Relaxed crystal structures

Cu2Au13 (P-1), relaxed in r2SCAN:
{"group": "P-1", "cell": {"a": 5.008, "b": 7.032, "c": 7.617, "alpha": 71.16, "beta": 84.1, "gamma": 88.97}, "sites": [["Cu", "2i", 0.1326, 0.2675, 0.2011], ["Au", "1a", 0, 0, 0], ["Au", "2i", 0.0672, 0.1298, 0.5973], ["Au", "2i", 0.1942, 0.3995, 0.808], ["Au", "2i", 0.2653, 0.5298, 0.3965], ["Au", "2i", 0.3288, 0.6621, 0.9989], ["Au", "2i", 0.4, 0.7961, 0.6064], ["Au", "2i", 0.4564, 0.9403, 0.2007]]}

Hf2CuAu3 (P4/nmm), relaxed in r2SCAN:
{"group": "P4/nmm", "origin": 2, "cell": {"a": 3.501, "c": 17.221}, "sites": [["Cu", "2c", 0.25, 0.25, 0.0357], ["Hf", "2c", 0.25, 0.25, 0.8837], ["Au", "2c", 0.25, 0.25, 0.1988], ["Au", "2c", 0.25, 0.25, 0.7142], ["Hf", "2c", 0.25, 0.25, 0.3714], ["Au", "2c", 0.25, 0.25, 0.5422]]}

Th2CuAu3 (P6/mmm), relaxed in r2SCAN:
{"group": "P6/mmm", "cell": {"a": 9.3, "c": 3.536}, "sites": [["Th", "1a", 0, 0, 0], ["Th", "3f", 0.5, 0, 0], ["Cu", "2d", "1/3", "2/3", 0.5], ["Au", "6m", 0.1725, 0.345, 0.5]]}

Th2CuAu3 (P6/mmm), relaxed in PBEsol:
{"group": "P6/mmm", "cell": {"a": 9.274, "c": 3.421}, "sites": [["Th", "1a", 0, 0, 0], ["Th", "3f", 0.5, 0, 0], ["Cu", "2d", "1/3", "2/3", 0.5], ["Au", "6m", 0.172, 0.344, 0.5]]}

La2CuAu3 (Imm2), relaxed in r2SCAN:
{"group": "Imm2", "cell": {"a": 4.604, "b": 7.618, "c": 8.048}, "sites": [["La", "4d", 0, 0.2484, 0], ["Cu", "2a", 0, 0, 0.3266], ["Au", "2a", 0, 0, 0.6446], ["Au", "2b", 0, 0.5, 0.3385], ["Au", "2b", 0, 0.5, 0.685]]}

Y2CuAu3 (Cm), relaxed in r2SCAN:
{"group": "Im", "cell": {"a": 7.214, "b": 4.019, "c": 8.685, "beta": 78.27}, "sites": [["Y", "2a", 0.25, 0, 0.535], ["Y", "2a", 0.7745, 0, 0.4472], ["Cu", "2a", 0.0394, 0, 0.1428], ["Au", "2a", 0.4246, 0, 0.1534], ["Au", "2a", 1.0041, 0, 0.856], ["Au", "2a", 0.5873, 0, 0.8157]]}

Pa2CuAu3 (P6/mmm), relaxed in r2SCAN:
{"group": "P6/mmm", "cell": {"a": 9.409, "c": 3.146}, "sites": [["Pa", "1a", 0, 0, 0], ["Pa", "3f", 0.5, 0, 0], ["Cu", "2d", "1/3", "2/3", 0.5], ["Au", "6m", 0.1718, 0.3436, 0.5]]}

Pa2CuAu3 (Fmmm), relaxed in r2SCAN:
{"group": "Fmmm", "cell": {"a": 6.268, "b": 9.409, "c": 16.322}, "sites": [["Pa", "8f", 0.25, 0.25, 0.25], ["Pa", "8g", 0.2487, 0, 0], ["Cu", "8i", 0, 0, 0.333], ["Au", "8i", 0, 0, 0.1715], ["Au", "16m", 0, 0.2415, 0.4142]]}

U2CuAu3 (Fmmm), relaxed in r2SCAN:
{"group": "Fmmm", "cell": {"a": 6.237, "b": 9.425, "c": 16.284}, "sites": [["U", "8f", 0.25, 0.25, 0.25], ["U", "8g", 0.2474, 0, 0], ["Cu", "8i", 0, 0, 0.333], ["Au", "8i", 0, 0, 0.1717], ["Au", "16m", 0, 0.2411, 0.414]]}

Pa3HfCu2Au6 (P6/mmm), relaxed in r2SCAN:
{"group": "P6/mmm", "cell": {"a": 9.328, "c": 3.106}, "sites": [["Hf", "1a", 0, 0, 0], ["Pa", "3f", 0.5, 0, 0], ["Cu", "2d", "1/3", "2/3", 0.5], ["Au", "6m", 0.1696, 0.3392, 0.5]]}

Pa2CuAu3 (Fmmm), relaxed in PBEsol:
{"group": "Fmmm", "cell": {"a": 6.087, "b": 9.334, "c": 16.174}, "sites": [["Pa", "8f", 0.25, 0.25, 0.25], ["Pa", "8g", 0.2495, 0, 0], ["Cu", "8i", 0, 0, 0.3331], ["Au", "8i", 0, 0, 0.1711], ["Au", "16m", 0, 0.2426, 0.4144]]}

Pa2CuAu3 (Imm2), relaxed in r2SCAN:
{"group": "Imm2", "cell": {"a": 4.709, "b": 6.271, "c": 8.154}, "sites": [["Pa", "4d", 0, 0.2488, 0], ["Cu", "2a", 0, 0, 0.3284], ["Au", "2a", 0, 0, 0.6512], ["Au", "2b", 0, 0.5, 0.3359], ["Au", "2b", 0, 0.5, 0.6797]]}

Pa2CuAu3 (Pmm2), relaxed in r2SCAN:
{"group": "Pmm2", "cell": {"a": 3.28, "b": 3.719, "c": 10.069}, "sites": [["Pa", "1a", 0, 0, 0], ["Pa", "1d", 0.5, 0.5, 0.4883], ["Cu", "1a", 0, 0, 0.3098], ["Au", "1a", 0, 0, 0.6658], ["Au", "1d", 0.5, 0.5, 0.1864], ["Au", "1d", 0.5, 0.5, 0.8209]]}
